Relaxed structures: Pbam PbZrO3(100) on F-43m CdS(110)

1 cell of PbZrO3(100) on 4 of CdS(110), with [001] along [1-10]; the film is strained by +1.2% and −0.7% in the plane and +0.1% along its normal. The learned potential PET-MAD placed the film on the substrate, for up to three pairs of terminations. DFT then relaxed up to 6 Å on each side of the interface, with the rest of the substrate held and the rest of the film rigid, and the same atoms of each slab alone.

The interface (44 Cd, 84 O, 28 Pb, 44 S and 28 Zr atoms), relaxed in r2SCAN+rVV10:
228
Lattice="8.2902 0 0 0 11.7241 0 0 0 57.6" pbc="T T F"
S 2.08 1.59 6.771
S 6.225 1.59 6.771
S 2.08 7.452 6.771
S 6.225 7.452 6.771
Cd 0.007 0.443 7.42
Cd 4.152 0.443 7.42
Cd 0.007 6.305 7.42
Cd 4.152 6.305 7.42
Cd 2.078 2.964 8.868
Cd 6.223 2.964 8.868
Cd 2.078 8.827 8.868
Cd 6.223 8.827 8.868
S 0.005 4.418 9.037
S 4.151 4.418 9.037
S 0.005 10.28 9.037
S 4.151 10.28 9.037
S 2.076 1.511 11.009
S 6.221 1.511 11.009
S 2.076 7.373 11.009
S 6.221 7.373 11.009
Cd 0.003 0.048 11.103
Cd 4.149 0.048 11.103
Cd 0.003 5.91 11.103
Cd 4.149 5.91 11.103
Cd 2.072 2.931 13.113
Cd 6.218 2.931 13.113
S 0 4.396 13.113
S 4.145 4.396 13.113
Cd 2.072 8.793 13.113
Cd 6.218 8.793 13.113
S 0 10.258 13.113
S 4.145 10.258 13.113
Cd 0 0 15.186
Cd 4.145 0 15.186
S 2.072 1.466 15.186
S 6.218 1.466 15.186
Cd 0 5.862 15.186
Cd 4.145 5.862 15.186
S 2.072 7.327 15.186
S 6.218 7.327 15.186
Cd 2.072 2.931 17.258
Cd 6.218 2.931 17.258
S 0 4.396 17.258
S 4.145 4.396 17.258
Cd 2.072 8.793 17.258
Cd 6.218 8.793 17.258
S 0 10.258 17.258
S 4.145 10.258 17.258
Cd 0 0 19.331
Cd 4.145 0 19.331
S 2.072 1.466 19.331
S 6.218 1.466 19.331
Cd 0 5.862 19.331
Cd 4.145 5.862 19.331
S 2.072 7.327 19.331
S 6.218 7.327 19.331
Cd 2.072 2.931 21.403
Cd 6.218 2.931 21.403
S 0 4.396 21.403
S 4.145 4.396 21.403
Cd 2.072 8.793 21.403
Cd 6.218 8.793 21.403
S 0 10.258 21.403
S 4.145 10.258 21.403
Cd 0.002 0.055 23.416
Cd 4.146 0.066 23.401
S 2.073 1.511 23.505
S 6.22 1.511 23.505
Cd 0.001 5.851 23.468
Cd 4.146 5.865 23.462
S 2.068 7.328 23.469
S 6.224 7.328 23.469
S 4.148 10.274 25.448
S 0.002 4.371 25.53
S 4.147 4.392 25.529
Cd 2.057 8.842 25.508
Cd 6.239 8.842 25.508
S 0.003 10.326 25.509
Cd 2.084 2.926 25.652
Cd 6.211 2.927 25.652
Cd 4.147 0.336 27.148
Cd 0.003 0.404 27.233
Cd 0.006 6.129 27.304
Cd 4.151 6.159 27.302
S 2.072 7.513 27.619
S 6.23 7.513 27.619
S 2.101 1.562 27.786
S 6.194 1.562 27.785
O 0.006 5.775 29.52
O 4.152 5.754 29.499
Zr 2.071 5.985 30.061
Zr 6.233 5.985 30.061
Pb 4.152 2.838 30.193
Pb 0.007 9.116 30.339
O 1.978 7.491 31.192
O 6.326 7.491 31.192
O 2.191 4.492 31.3
O 6.113 4.491 31.299
O 2.727 1.684 31.492
O 5.578 1.684 31.492
O 1.515 10.354 31.489
O 6.789 10.354 31.49
Pb 4.152 0.309 32.628
Pb 0.007 11.615 32.689
Zr 2.032 3.065 32.822
Zr 6.272 3.065 32.821
O 4.152 8.983 32.773
O 0.007 2.719 32.937
O 0.007 8.526 32.856
Zr 2.136 8.956 32.865
Zr 6.169 8.956 32.865
Pb 4.152 6.06 33.104
O 4.152 3.56 33.195
Pb 0.007 6.257 33.181
O 2.19 7.205 34.067
O 6.114 7.205 34.067
O 2.461 1.591 34.337
O 5.844 1.59 34.337
O 1.756 4.392 34.437
O 6.549 4.391 34.436
O 1.848 10.336 34.36
O 6.456 10.335 34.36
Pb 4.153 3.082 35.46
O 4.152 5.731 35.483
Pb 0.007 3.201 35.568
O 0.007 6.345 35.641
Zr 2.075 0.122 35.733
Zr 6.229 0.122 35.733
Zr 2.075 5.985 35.827
Zr 6.229 5.984 35.827
O 0.007 0.484 35.927
Pb 4.154 8.867 36.029
Pb 0.007 8.953 36.071
O 4.152 11.512 36.068
O 2.335 7.593 37.07
O 5.97 7.592 37.07
O 1.905 4.526 37.253
O 6.397 4.525 37.252
O 1.692 10.388 37.254
O 6.612 10.388 37.254
O 2.338 1.462 37.431
O 5.967 1.464 37.429
Pb 0.009 0.098 38.437
O 4.153 9.262 38.438
Pb 4.151 0.189 38.473
O 0.007 8.565 38.575
Zr 2.076 3.067 38.678
Zr 6.229 3.066 38.678
Zr 2.076 8.928 38.77
Zr 6.228 8.929 38.77
O 0.007 2.707 38.868
O 4.152 3.4 39.015
Pb 0.008 5.959 39.01
Pb 4.152 6.044 38.976
O 2.333 7.32 40.014
O 5.969 7.322 40.016
O 1.691 4.528 40.194
O 6.613 4.527 40.195
O 1.905 10.387 40.197
O 6.403 10.385 40.199
O 2.331 1.729 40.377
O 5.97 1.727 40.376
Pb 4.154 3.001 41.42
Pb 0.007 3.088 41.378
O 4.152 5.65 41.377
O 0.007 6.345 41.529
Zr 2.075 0.122 41.621
Zr 6.229 0.122 41.621
Zr 2.075 5.985 41.715
Zr 6.229 5.984 41.716
O 0.007 0.484 41.815
Pb 4.154 8.867 41.917
Pb 0.007 8.953 41.959
O 4.152 11.512 41.956
O 2.335 7.593 42.958
O 5.97 7.592 42.958
O 1.905 4.526 43.141
O 6.397 4.525 43.14
O 1.692 10.388 43.142
O 6.612 10.388 43.142
O 2.338 1.462 43.319
O 5.967 1.464 43.317
Pb 0.009 0.098 44.325
O 4.153 9.262 44.326
Pb 4.151 0.189 44.362
O 0.007 8.565 44.463
Zr 2.076 3.067 44.566
Zr 6.229 3.066 44.566
Zr 2.076 8.928 44.658
Zr 6.228 8.929 44.659
O 0.007 2.707 44.756
O 4.152 3.4 44.903
Pb 0.008 5.959 44.898
Pb 4.152 6.044 44.864
O 1.728 4.631 45.987
O 6.573 4.634 45.984
O 2.416 7.434 46.027
O 5.885 7.436 46.027
O 1.841 10.424 46.029
O 6.468 10.424 46.031
O 2.213 1.823 46.302
O 6.09 1.824 46.304
Pb 0.007 2.821 47.213
O 4.151 5.515 47.152
Pb 4.151 3.007 47.282
Zr 2.146 0.095 47.53
Zr 6.158 0.095 47.53
O 0.007 6.321 47.452
O 0.007 0.55 47.599
Zr 2.046 5.977 47.556
Zr 6.258 5.975 47.555
O 4.152 11.688 47.562
Pb 0.002 9.143 47.731
Pb 4.151 8.782 47.829
O 2.73 7.355 48.925
O 5.57 7.35 48.925
O 1.529 10.399 48.892
O 6.772 10.4 48.897
O 2.177 4.578 49.108
O 6.133 4.57 49.099
O 2.098 1.527 49.196
O 6.214 1.52 49.203
Pb 0.004 11.687 50.008
Pb 4.148 6.239 50.214
Zr 2.097 3.059 50.316
Zr 6.215 3.059 50.315
O 0.013 3.033 50.817
O 4.16 3.18 50.884

The strained slab of Pbam PbZrO3(100) alone (84 O, 28 Pb and 28 Zr atoms), relaxed in r2SCAN+rVV10:
140
Lattice="8.2902 0 0 0 11.7241 0 0 0 34.56" pbc="T T F"
O 4.159 5.905 6.58
O 0.014 6.013 6.626
Zr 2.094 5.999 7.139
Zr 6.224 6.002 7.14
Pb 4.141 2.868 7.295
Pb 0.009 9.092 7.452
O 6.254 7.544 8.246
O 2.062 7.535 8.254
O 2.196 4.504 8.377
O 6.126 4.521 8.391
O 2.73 1.715 8.544
O 5.572 1.726 8.537
O 1.52 10.367 8.588
O 6.794 10.371 8.592
Pb 4.16 0.319 9.698
Pb 0.017 11.618 9.784
Zr 2.031 3.074 9.909
Zr 6.279 3.076 9.905
O 0.011 8.504 9.883
Zr 2.145 8.958 9.941
O 4.157 9.029 9.918
Zr 6.169 8.96 9.942
O 0.01 2.736 10.007
Pb 4.156 6.077 10.161
Pb 0.011 6.252 10.244
O 4.155 3.571 10.264
O 2.182 7.202 11.14
O 6.131 7.197 11.135
O 2.468 1.582 11.391
O 5.842 1.577 11.387
O 1.828 10.335 11.447
O 1.763 4.382 11.525
O 6.545 4.377 11.528
O 6.482 10.331 11.452
Pb 4.16 3.101 12.533
O 4.156 5.732 12.562
Pb 0.01 3.21 12.669
O 0.011 6.349 12.717
Zr 2.079 0.126 12.809
Zr 6.233 0.125 12.809
Zr 2.078 5.989 12.903
Zr 6.233 5.988 12.903
O 0.011 0.488 13.003
Pb 4.158 8.871 13.105
Pb 0.011 8.956 13.147
O 4.156 11.516 13.144
O 2.339 7.597 14.146
O 5.974 7.596 14.146
O 1.909 4.53 14.329
O 6.4 4.529 14.328
O 1.695 10.392 14.33
O 6.616 10.392 14.33
O 2.341 1.466 14.507
O 5.971 1.468 14.505
Pb 0.013 0.102 15.513
Pb 4.155 0.193 15.549
O 4.157 9.266 15.514
O 0.011 8.569 15.65
Zr 2.079 3.071 15.754
Zr 6.233 3.07 15.754
Zr 2.08 8.931 15.846
Zr 6.232 8.932 15.846
O 0.011 2.711 15.944
O 4.156 3.403 16.091
Pb 0.011 5.963 16.086
Pb 4.155 6.048 16.052
O 2.337 7.324 17.089
O 5.973 7.326 17.092
O 1.694 4.532 17.27
O 6.617 4.531 17.271
O 1.909 10.391 17.272
O 6.406 10.389 17.274
O 2.335 1.733 17.453
O 5.974 1.731 17.452
Pb 4.158 3.004 18.496
Pb 0.011 3.092 18.454
O 4.155 5.654 18.452
O 0.011 6.349 18.605
Zr 2.079 0.126 18.697
Zr 6.233 0.125 18.697
Zr 2.078 5.989 18.791
Zr 6.233 5.988 18.791
O 0.011 0.488 18.891
Pb 4.158 8.871 18.993
Pb 0.011 8.956 19.035
O 4.156 11.516 19.032
O 2.339 7.597 20.034
O 5.974 7.596 20.034
O 1.909 4.53 20.217
O 6.4 4.529 20.216
O 1.695 10.392 20.218
O 6.616 10.392 20.218
O 2.341 1.466 20.395
O 5.971 1.468 20.393
Pb 0.013 0.102 21.401
Pb 4.155 0.193 21.438
O 4.157 9.266 21.402
O 0.011 8.569 21.539
Zr 2.079 3.071 21.642
Zr 6.233 3.07 21.642
Zr 2.08 8.931 21.734
Zr 6.232 8.932 21.735
O 0.011 2.711 21.832
Pb 4.155 6.048 21.94
O 4.156 3.403 21.979
Pb 0.011 5.963 21.974
O 1.732 4.635 23.062
O 6.577 4.638 23.06
O 2.42 7.438 23.103
O 5.889 7.44 23.103
O 1.844 10.428 23.105
O 6.472 10.428 23.107
O 2.217 1.827 23.378
O 6.093 1.827 23.38
O 4.154 5.519 24.228
Pb 0.011 2.824 24.289
Pb 4.155 3.01 24.358
O 0.01 6.324 24.527
Zr 2.149 0.098 24.606
Zr 6.161 0.099 24.606
Zr 2.049 5.98 24.632
Zr 6.261 5.979 24.631
O 4.156 11.691 24.637
O 0.011 0.554 24.675
Pb 0.006 9.147 24.807
Pb 4.154 8.786 24.904
O 2.734 7.358 26.001
O 5.573 7.354 26.001
O 1.532 10.403 25.968
O 6.775 10.404 25.972
O 2.181 4.582 26.184
O 6.136 4.574 26.175
O 2.101 1.531 26.272
O 6.217 1.523 26.279
Pb 0.007 11.691 27.084
Pb 4.152 6.242 27.289
Zr 2.101 3.062 27.392
Zr 6.219 3.062 27.391
O 0.017 3.037 27.893
O 4.163 3.184 27.96

The interface (44 Cd, 84 O, 28 Pb, 44 S and 28 Zr atoms), relaxed in r2SCAN+rVV10:
228
Lattice="8.2902 0 0 0 11.7241 0 0 0 57.6" pbc="T T F"
S 2.08 1.59 6.756
S 6.225 1.59 6.756
S 2.08 7.452 6.756
S 6.225 7.452 6.756
Cd 0.007 0.443 7.405
Cd 4.152 0.443 7.405
Cd 0.007 6.305 7.405
Cd 4.152 6.305 7.405
Cd 2.078 2.964 8.853
Cd 6.223 2.964 8.853
Cd 2.078 8.827 8.853
Cd 6.223 8.827 8.853
S 0.005 4.418 9.022
S 4.151 4.418 9.022
S 0.005 10.28 9.022
S 4.151 10.28 9.022
S 2.076 1.511 10.994
S 6.221 1.511 10.994
S 2.076 7.373 10.994
S 6.221 7.373 10.994
Cd 0.003 0.048 11.088
Cd 4.149 0.048 11.088
Cd 0.003 5.91 11.088
Cd 4.149 5.91 11.088
Cd 2.072 2.931 13.098
Cd 6.218 2.931 13.098
S 0 4.396 13.098
S 4.145 4.396 13.098
Cd 2.072 8.793 13.098
Cd 6.218 8.793 13.098
S 0 10.258 13.098
S 4.145 10.258 13.098
Cd 0 0 15.17
Cd 4.145 0 15.17
S 2.072 1.466 15.17
S 6.218 1.466 15.17
Cd 0 5.862 15.17
Cd 4.145 5.862 15.17
S 2.072 7.327 15.17
S 6.218 7.327 15.17
Cd 2.072 2.931 17.243
Cd 6.218 2.931 17.243
S 0 4.396 17.243
S 4.145 4.396 17.243
Cd 2.072 8.793 17.243
Cd 6.218 8.793 17.243
S 0 10.258 17.243
S 4.145 10.258 17.243
Cd 0 0 19.316
Cd 4.145 0 19.316
S 2.072 1.466 19.316
S 6.218 1.466 19.316
Cd 0 5.862 19.316
Cd 4.145 5.862 19.316
S 2.072 7.327 19.316
S 6.218 7.327 19.316
Cd 2.072 2.931 21.388
Cd 6.218 2.931 21.388
S 0 4.396 21.388
S 4.145 4.396 21.388
Cd 2.072 8.793 21.388
Cd 6.218 8.793 21.388
S 0 10.258 21.388
S 4.145 10.258 21.388
S 2.079 1.458 23.448
Cd 0.01 5.934 23.386
Cd 4.15 5.944 23.377
S 6.224 1.459 23.451
S 2.078 7.392 23.495
S 6.228 7.386 23.489
Cd 0.006 11.713 23.455
Cd 4.151 11.713 23.455
S 0.021 4.439 25.442
S 4.159 4.446 25.43
Cd 2.092 2.986 25.471
Cd 6.231 3.002 25.464
S 0.016 10.275 25.549
S 4.157 10.263 25.541
Cd 2.082 8.802 25.649
Cd 6.236 8.812 25.627
Cd 0.029 6.198 27.188
Cd 4.151 6.215 27.159
Cd 4.172 0.319 27.299
Cd 0.038 0.36 27.284
S 2.117 1.712 27.614
S 6.238 1.711 27.601
S 6.236 7.406 27.725
S 2.091 7.419 27.763
O 0.03 0.027 29.496
O 4.181 11.713 29.525
Zr 6.236 0.321 30.036
Zr 2.098 0.244 30.064
Pb 4.213 8.836 30.296
Pb 8.014 8.901 30.284
O 6.385 10.383 31.027
O 2.055 10.343 31.085
O 2.55 7.643 31.297
O 6.181 7.749 31.253
O 2.15 1.586 31.401
O 6.153 1.532 31.474
O 6.69 4.522 31.475
O 1.815 4.797 31.798
Pb 8.065 5.872 32.42
Pb 3.635 5.989 32.429
O 0.044 8.964 32.555
O 4.213 9.337 32.664
Zr 2.04 3.094 32.813
Zr 6.202 3.165 32.772
Zr 2.101 8.965 32.849
Zr 6.206 8.926 32.947
O 4.141 3.41 33.012
Pb 0.016 0.132 33.136
Pb 4.203 0.189 33.23
O 0.022 2.687 33.218
O 1.968 10.58 34.113
O 6.425 10.657 34.066
O 2.326 7.416 34.199
O 2.485 1.641 34.36
O 5.868 1.68 34.391
O 6.61 4.538 34.401
O 6.128 7.585 34.406
O 1.863 4.389 34.579
O 0.038 0.438 35.496
Pb 4.12 3.049 35.488
Pb 0.002 3.14 35.527
Zr 2.111 6.041 35.748
Zr 6.247 6.04 35.748
O 4.179 11.542 35.656
Zr 2.111 0.178 35.842
Zr 6.247 0.177 35.842
O 4.179 5.678 35.942
Pb 0.036 9.019 36.044
O 0.034 6.375 36.083
Pb 4.179 8.934 36.086
O 1.852 10.294 37.084
O 6.507 10.293 37.085
O 2.279 1.637 37.267
O 6.077 1.636 37.268
O 2.494 7.498 37.269
O 5.863 7.498 37.268
O 1.849 4.698 37.444
O 6.51 4.7 37.446
Pb 0.033 5.973 38.488
Pb 4.181 6.064 38.452
O 0.035 8.625 38.453
O 4.179 9.322 38.589
Zr 2.111 3.096 38.693
Zr 6.247 3.096 38.693
Zr 2.11 8.958 38.785
Zr 6.248 8.959 38.785
O 4.179 3.456 38.883
Pb 0.034 0.118 38.99
Pb 4.18 0.204 39.025
O 0.034 2.763 39.03
O 1.851 10.565 40.03
O 6.505 10.567 40.028
O 2.495 1.635 40.209
O 5.862 1.635 40.209
O 2.284 7.501 40.213
O 6.077 7.5 40.211
O 1.852 4.436 40.39
O 6.503 4.434 40.392
O 0.033 0.512 41.391
Pb 4.179 3.074 41.393
Pb 0.036 3.162 41.435
O 4.179 11.542 41.544
Zr 2.111 6.041 41.636
Zr 6.247 6.04 41.636
Zr 2.111 0.178 41.73
Zr 6.247 0.177 41.73
O 4.179 5.678 41.83
Pb 0.036 9.019 41.932
O 0.034 6.375 41.971
Pb 4.179 8.934 41.974
O 1.852 10.294 42.973
O 6.507 10.293 42.973
O 2.279 1.637 43.155
O 6.077 1.636 43.156
O 2.494 7.498 43.157
O 5.863 7.498 43.157
O 1.849 4.698 43.332
O 6.51 4.7 43.334
Pb 4.181 6.064 44.34
O 0.035 8.625 44.341
Pb 0.033 5.973 44.376
O 4.179 9.322 44.477
Zr 2.111 3.096 44.581
Zr 6.247 3.096 44.581
Zr 2.11 8.958 44.673
Zr 6.248 8.959 44.673
O 4.179 3.456 44.771
Pb 0.034 0.118 44.879
Pb 4.18 0.204 44.913
O 0.034 2.763 44.918
O 1.94 10.637 45.805
O 6.445 10.615 45.835
O 6.086 7.449 46.047
O 2.489 1.675 46.109
O 5.865 1.663 46.096
O 2.349 7.579 46.217
O 6.476 4.411 46.32
O 1.861 4.473 46.26
O 0.034 0.566 47.149
Pb 4.235 3.046 47.208
Pb 0.002 3.088 47.25
O 4.159 11.564 47.435
Zr 2.118 6.047 47.539
Zr 6.231 6.133 47.522
Zr 6.263 0.034 47.587
Zr 2.062 0.109 47.564
O 4.186 5.606 47.73
O 0.044 6.177 47.983
Pb 3.762 8.956 47.988
O 1.8 10.153 48.639
O 6.764 10.363 48.834
O 6.22 1.611 48.996
O 2.096 1.539 49.079
O 2.59 7.33 49.15
O 5.872 7.308 49.154
O 1.964 4.58 49.328
O 6.385 4.569 49.373
Pb 0.024 9.079 49.477
Pb 4.247 6.176 50.131
Pb 0.002 5.63 50.207
Zr 2.134 2.932 50.341
Zr 6.216 2.905 50.35
O 4.176 2.999 50.864
O 0.043 3.098 50.924

The strained slab of Pbam PbZrO3(100) alone (84 O, 28 Pb and 28 Zr atoms), relaxed in r2SCAN+rVV10:
140
Lattice="8.2902 0 0 0 11.7241 0 0 0 34.56" pbc="T T F"
O 0.041 0.248 6.554
O 4.178 0.314 6.635
Zr 6.23 0.418 7.143
Zr 2.125 0.382 7.151
Pb 8.272 9.378 7.295
Pb 4.267 8.883 7.37
Pb 0.005 6.017 8.073
O 1.947 10.466 8.175
O 6.419 10.499 8.151
O 2.591 7.717 8.318
O 5.966 7.775 8.291
O 2.098 1.765 8.43
O 6.226 1.699 8.514
O 6.782 4.683 8.677
O 1.781 4.904 8.901
Pb 3.717 6.075 9.513
O 0.06 8.841 9.499
O 4.205 9.41 9.724
Zr 2.035 3.188 9.947
Zr 6.27 3.274 9.92
Zr 2.129 8.99 9.946
Zr 6.243 8.908 9.974
O 4.159 3.476 10.083
Pb 8.287 0.233 10.253
Pb 4.24 0.286 10.296
O 0.031 2.743 10.374
O 2.368 7.431 11.245
O 1.881 10.547 11.227
O 6.489 10.611 11.171
O 2.483 1.619 11.368
O 5.887 1.635 11.384
O 6.09 7.576 11.432
O 1.947 4.377 11.719
O 6.443 4.401 11.682
O 0.041 0.53 12.599
Pb 4.173 3.165 12.56
Pb 0.018 3.178 12.694
O 4.186 11.579 12.726
Zr 2.118 6.079 12.818
Zr 6.253 6.078 12.818
Zr 2.118 0.216 12.912
Zr 6.253 0.215 12.912
O 4.186 5.716 13.012
Pb 0.043 9.057 13.114
O 0.04 6.412 13.153
Pb 4.185 8.972 13.156
O 1.859 10.332 14.155
O 6.514 10.331 14.155
O 2.285 1.675 14.337
O 6.083 1.674 14.338
O 2.501 7.536 14.339
O 5.87 7.536 14.338
O 1.856 4.736 14.514
O 6.516 4.738 14.516
Pb 4.188 6.102 15.522
O 0.041 8.662 15.523
Pb 0.039 6.011 15.558
O 4.185 9.359 15.659
Zr 2.118 3.134 15.763
Zr 6.254 3.134 15.763
Zr 2.117 8.996 15.855
Zr 6.255 8.997 15.855
O 4.186 3.493 15.953
Pb 0.04 0.156 16.061
Pb 4.186 0.241 16.095
O 0.041 2.801 16.1
O 1.857 10.602 17.101
O 6.512 10.604 17.098
O 2.502 1.673 17.28
O 5.869 1.672 17.279
O 2.291 7.539 17.283
O 6.084 7.537 17.281
O 1.859 4.473 17.46
O 6.51 4.471 17.462
O 0.04 0.55 18.461
Pb 4.186 3.112 18.463
Pb 0.043 3.2 18.505
O 4.186 11.579 18.614
Zr 2.118 6.079 18.706
Zr 6.253 6.078 18.706
Zr 2.118 0.216 18.8
Zr 6.253 0.215 18.8
O 4.186 5.716 18.9
O 0.04 6.412 19.041
Pb 4.185 8.972 19.044
Pb 0.043 9.057 19.002
O 1.859 10.332 20.043
O 6.514 10.331 20.043
O 2.285 1.675 20.225
O 6.083 1.674 20.226
O 2.501 7.536 20.227
O 5.87 7.536 20.227
O 1.856 4.736 20.402
O 6.516 4.738 20.404
Pb 0.039 6.011 21.446
Pb 4.188 6.102 21.41
O 0.041 8.662 21.411
O 4.185 9.359 21.547
Zr 2.118 3.134 21.651
Zr 6.254 3.134 21.651
Zr 2.117 8.996 21.743
Zr 6.255 8.997 21.743
O 4.186 3.493 21.841
Pb 0.04 0.156 21.949
Pb 4.186 0.241 21.983
O 0.041 2.801 21.988
O 1.947 10.675 22.875
O 6.452 10.652 22.905
O 6.093 7.487 23.117
O 2.496 1.713 23.179
O 5.872 1.7 23.166
O 1.868 4.511 23.33
O 2.356 7.617 23.287
O 6.482 4.449 23.39
O 0.041 0.604 24.22
Pb 0.009 3.126 24.32
Pb 4.241 3.084 24.278
O 4.166 11.602 24.505
Zr 2.068 0.147 24.634
Zr 2.124 6.085 24.61
Zr 6.238 6.17 24.592
Zr 6.27 0.072 24.658
O 4.192 5.644 24.8
O 0.05 6.214 25.053
Pb 3.768 8.994 25.058
O 1.806 10.191 25.709
O 6.771 10.4 25.904
O 2.103 1.577 26.149
O 6.226 1.649 26.066
O 5.878 7.346 26.224
O 2.597 7.367 26.22
O 1.97 4.618 26.398
O 6.392 4.607 26.443
Pb 0.031 9.117 26.547
Pb 4.253 6.214 27.202
Pb 0.009 5.667 27.277
Zr 6.223 2.943 27.42
Zr 2.14 2.97 27.411
O 4.182 3.037 27.934
O 0.05 3.136 27.994
